Relaxed point defects in LuY2Pt (Pnma)

Each is one defect in a periodic cell, named by the atoms that it adds and removes. Nearby atoms may have rearranged, and its site needn't be the most stable one. Unless it was free, the lattice is the bulk crystal's, which may come from another functional.

One interstitial H atom (HLu8Pt8Y16, net moment 7.3 μB), relaxed in r2SCAN with the lattice free:
33
Lattice="0 -7.4376 0 -9.6265 0 -0.0114 -0.0145 11.1563 -12.2296" pbc="T T T"
Pt -7.563 6.485 -12.184
Pt -7.563 10.187 -12.184
Y -5.727 4.617 -10.964
Y -5.671 8.336 -10.981
Lu -9.226 4.617 -10.877
Lu -9.22 8.336 -10.84
Y -2.644 2.763 -10.128
Y -2.644 6.472 -10.128
H -8.65 0.898 -8.796
Y -7.452 2.712 -8.291
Y -7.452 6.522 -8.291
Lu -4.395 0.898 -7.53
Y -0.859 0.898 -7.468
Lu -4.414 4.617 -7.54
Y -0.907 4.617 -7.451
Pt -2.732 -0.965 -6.222
Pt -2.732 2.762 -6.222
Pt -6.872 4.617 -6.093
Pt -6.85 0.898 -6.024
Y -8.708 -0.963 -4.848
Y -8.708 2.76 -4.848
Lu -5.201 -0.973 -4.746
Lu -5.201 2.77 -4.746
Y -2.168 -2.82 -4.007
Y -2.163 0.898 -4.023
Y -6.99 0.898 -2.161
Y -6.987 -2.82 -2.15
Lu -0.397 -4.672 -1.411
Lu -0.397 -0.969 -1.411
Y -3.91 -4.68 -1.323
Y -3.91 -0.961 -1.323
Pt -2.058 -6.539 -0.098
Pt -2.069 -2.82 -0.09
